Relaxed surfaces of AlCu2 (I4/mmm)

Miller indices refer to the conventional cell with roughly a = 3.0 Å, c = 8.2 Å. A slab's termination, or an adsorbate's site, needn't be the most stable one. Unless it was free, the lattice is the bulk crystal's, which may come from another functional.

A (110) slab (4 Al and 8 Cu atoms), relaxed in RPBE with the first 6 atoms held:
12
Lattice="4.3538 0 0 -2.1769 4.1567 0 0 0 20.6707" pbc="T T F"
Al 0 0 5.746
Cu 2.177 1.372 5.813
Cu 0 2.785 5.813
Al 2.177 0 7.997
Cu 0 1.383 7.997
Cu 2.177 2.773 7.997
Al 0 0 10.198
Cu 2.177 1.378 10.184
Cu 0 2.779 10.184
Al 2.177 0 12.434
Cu 0 1.374 12.37
Cu 2.177 2.783 12.37

A (110) slab with H added as an adsorbate (12 Al, 24 Cu and 1 H atoms), relaxed in RPBE with the first 18 atoms held:
37
Lattice="-6.5307 4.1567 0 -6.5307 -4.1567 0 0 0 20.6707" pbc="T T F"
Al -8.708 0 5.746
Al -4.354 0 5.746
Al 0 0 5.746
Cu -10.884 -1.372 5.813
Cu -6.531 -1.372 5.813
Cu -2.177 -1.372 5.813
Cu -10.884 1.372 5.813
Cu -6.531 1.372 5.813
Cu -2.177 1.372 5.813
Cu -6.531 -2.773 7.997
Cu -8.708 -1.383 7.997
Cu -4.354 -1.383 7.997
Al -10.884 0 7.997
Al -6.531 0 7.997
Al -2.177 0 7.997
Cu -8.708 1.383 7.997
Cu -4.354 1.383 7.997
Cu -6.531 2.773 7.997
Cu -6.528 -1.381 10.168
Cu -2.206 -1.374 10.15
Al -8.731 -0.039 10.217
Al -4.369 0.012 10.17
Al -0.025 0.013 10.215
Cu -10.895 1.359 10.173
Cu -6.575 1.378 10.169
Cu -2.196 1.397 10.211
Cu -4.408 2.77 10.152
Cu -4.294 -1.376 12.309
Cu -8.66 1.387 12.335
Cu -6.488 -2.805 12.422
Al -10.83 -0.021 12.398
Al -6.469 0.043 12.425
Al -2.132 -0.042 12.416
Cu -4.284 1.368 12.356
Cu -6.473 2.765 12.379
Cu -8.642 -1.384 12.464
H -7.173 -1.515 13.378

A (110) slab with H added as an adsorbate (12 Al, 24 Cu and 1 H atoms), relaxed in RPBE with the first 18 atoms held:
37
Lattice="-6.5307 4.1567 0 -6.5307 -4.1567 0 0 0 20.6707" pbc="T T F"
Al -8.708 0 5.746
Al -4.354 0 5.746
Al 0 0 5.746
Cu -10.884 -1.372 5.813
Cu -6.531 -1.372 5.813
Cu -2.177 -1.372 5.813
Cu -10.884 1.372 5.813
Cu -6.531 1.372 5.813
Cu -2.177 1.372 5.813
Cu -6.531 -2.773 7.997
Cu -8.708 -1.383 7.997
Cu -4.354 -1.383 7.997
Al -10.884 0 7.997
Al -6.531 0 7.997
Al -2.177 0 7.997
Cu -8.708 1.383 7.997
Cu -4.354 1.383 7.997
Cu -6.531 2.773 7.997
Al -0.014 0 10.149
Cu -10.897 -1.363 10.197
Cu -6.529 -1.381 10.204
Cu -2.184 -1.381 10.158
Al -8.696 0 10.166
Al -4.353 0 10.182
Cu -10.897 1.363 10.197
Cu -6.529 1.381 10.204
Cu -2.184 1.381 10.158
Cu -6.419 -2.78 12.386
Cu -8.58 -1.393 12.352
Cu -4.249 -1.376 12.354
Al -10.694 0 12.402
Al -2.124 0 12.374
Cu -8.58 1.393 12.352
Cu -4.249 1.376 12.354
Cu -6.419 2.78 12.386
Al -6.418 0 12.453
H -12.378 0 13.282

A (110) slab with H added as an adsorbate (12 Al, 24 Cu and 1 H atoms), relaxed in RPBE with the first 18 atoms held:
37
Lattice="-6.5307 4.1567 0 -6.5307 -4.1567 0 0 0 20.6707" pbc="T T F"
Al -8.708 0 5.746
Al -4.354 0 5.746
Al 0 0 5.746
Cu -10.884 -1.372 5.813
Cu -6.531 -1.372 5.813
Cu -2.177 -1.372 5.813
Cu -10.884 1.372 5.813
Cu -6.531 1.372 5.813
Cu -2.177 1.372 5.813
Cu -6.531 -2.773 7.997
Cu -8.708 -1.383 7.997
Cu -4.354 -1.383 7.997
Al -10.884 0 7.997
Al -6.531 0 7.997
Al -2.177 0 7.997
Cu -8.708 1.383 7.997
Cu -4.354 1.383 7.997
Cu -6.531 2.773 7.997
Cu -6.53 -1.367 10.138
Cu -2.177 -1.367 10.138
Cu -6.53 1.367 10.138
Cu -2.177 1.367 10.138
Al -8.703 0 10.152
Al -4.354 0 10.194
Al -0.005 0 10.152
Cu -10.884 -1.354 10.318
Cu -10.884 1.354 10.318
Cu -6.532 -2.769 12.268
Cu -8.706 -1.387 12.268
Cu -8.706 1.387 12.268
Cu -6.532 2.769 12.268
Cu -4.354 -1.321 12.397
Al -6.554 0 12.404
Al -2.154 0 12.404
Cu -4.354 1.321 12.397
Al -10.884 0 12.701
H -10.884 0 14.328

A (110) slab (12 Al and 24 Cu atoms), relaxed in RPBE with the first 18 atoms held:
36
Lattice="-6.5307 4.1567 0 -6.5307 -4.1567 0 0 0 20.6707" pbc="T T F"
Al -8.708 0 5.746
Al -4.354 0 5.746
Al 0 0 5.746
Cu -10.884 -1.372 5.813
Cu -6.531 -1.372 5.813
Cu -2.177 -1.372 5.813
Cu -10.884 1.372 5.813
Cu -6.531 1.372 5.813
Cu -2.177 1.372 5.813
Cu -6.531 -2.773 7.997
Cu -8.708 -1.383 7.997
Cu -4.354 -1.383 7.997
Al -10.884 0 7.997
Al -6.531 0 7.997
Al -2.177 0 7.997
Cu -8.708 1.383 7.997
Cu -4.354 1.383 7.997
Cu -6.531 2.773 7.997
Cu -4.405 -2.783 10.176
Cu -6.581 -1.377 10.178
Cu -2.229 -1.376 10.176
Al -8.755 -0.003 10.191
Al -4.401 0 10.188
Al -0.048 0.001 10.191
Cu -6.584 1.375 10.176
Cu -2.23 1.377 10.179
Cu -4.408 2.78 10.174
Cu -6.472 -2.785 12.363
Cu -8.647 -1.374 12.366
Cu -4.295 -1.374 12.356
Al -10.83 -0.002 12.424
Al -6.476 0.001 12.427
Al -2.122 -0.002 12.427
Cu -8.649 1.373 12.36
Cu -4.294 1.372 12.358
Cu -6.471 2.782 12.361

A (110) slab with CH3 added as an adsorbate (12 Al, 1 C, 24 Cu and 3 H atoms), relaxed in RPBE with the first 18 atoms held:
40
Lattice="-6.5307 4.1567 0 -6.5307 -4.1567 0 0 0 20.6707" pbc="T T F"
Al -8.708 0 5.746
Al -4.354 0 5.746
Al 0 0 5.746
Cu -10.884 -1.372 5.813
Cu -6.531 -1.372 5.813
Cu -2.177 -1.372 5.813
Cu -10.884 1.372 5.813
Cu -6.531 1.372 5.813
Cu -2.177 1.372 5.813
Cu -6.531 -2.773 7.997
Cu -8.708 -1.383 7.997
Cu -4.354 -1.383 7.997
Al -10.884 0 7.997
Al -6.531 0 7.997
Al -2.177 0 7.997
Cu -8.708 1.383 7.997
Cu -4.354 1.383 7.997
Cu -6.531 2.773 7.997
Cu -10.655 -1.372 10.135
Cu -6.313 -1.376 10.136
Al -12.846 0 10.139
Al -4.152 0 10.143
Cu -10.655 1.372 10.135
Cu -6.313 1.376 10.136
Al -8.493 0 10.205
Cu -8.492 -2.817 10.354
Cu -8.492 2.817 10.354
Cu -6.411 -2.786 12.265
Cu -4.191 -1.37 12.272
Cu -4.191 1.37 12.272
Cu -6.411 2.786 12.265
Cu -8.57 -1.325 12.411
Al -10.768 0 12.394
Al -6.368 0 12.392
Cu -8.57 1.325 12.411
Al -2.041 0 12.984
C -1.996 0 15.008
H -1.471 -0.893 15.38
H -3.02 0 15.409
H -1.471 0.893 15.38

A (110) slab (12 Al and 24 Cu atoms), relaxed in RPBE with the first 18 atoms held:
36
Lattice="-6.5307 4.1567 0 -6.5307 -4.1567 0 0 0 20.6707" pbc="T T F"
Al -8.708 0 5.746
Al -4.354 0 5.746
Al 0 0 5.746
Cu -10.884 -1.372 5.813
Cu -6.531 -1.372 5.813
Cu -2.177 -1.372 5.813
Cu -10.884 1.372 5.813
Cu -6.531 1.372 5.813
Cu -2.177 1.372 5.813
Cu -6.531 -2.773 7.997
Cu -8.708 -1.383 7.997
Cu -4.354 -1.383 7.997
Al -10.884 0 7.997
Al -6.531 0 7.997
Al -2.177 0 7.997
Cu -8.708 1.383 7.997
Cu -4.354 1.383 7.997
Cu -6.531 2.773 7.997
Cu -4.594 -2.78 10.178
Cu -6.77 -1.376 10.17
Cu -2.417 -1.375 10.17
Al -8.933 0 10.186
Al -4.58 0 10.189
Al -0.224 0 10.185
Cu -6.771 1.376 10.17
Cu -2.417 1.375 10.17
Cu -4.594 2.78 10.179
Cu -6.615 -2.784 12.352
Cu -8.796 -1.375 12.353
Cu -4.44 -1.37 12.359
Al -10.973 -0.001 12.427
Al -6.623 0 12.419
Al -2.266 -0.001 12.42
Cu -8.797 1.374 12.353
Cu -4.44 1.368 12.36
Cu -6.615 2.783 12.352
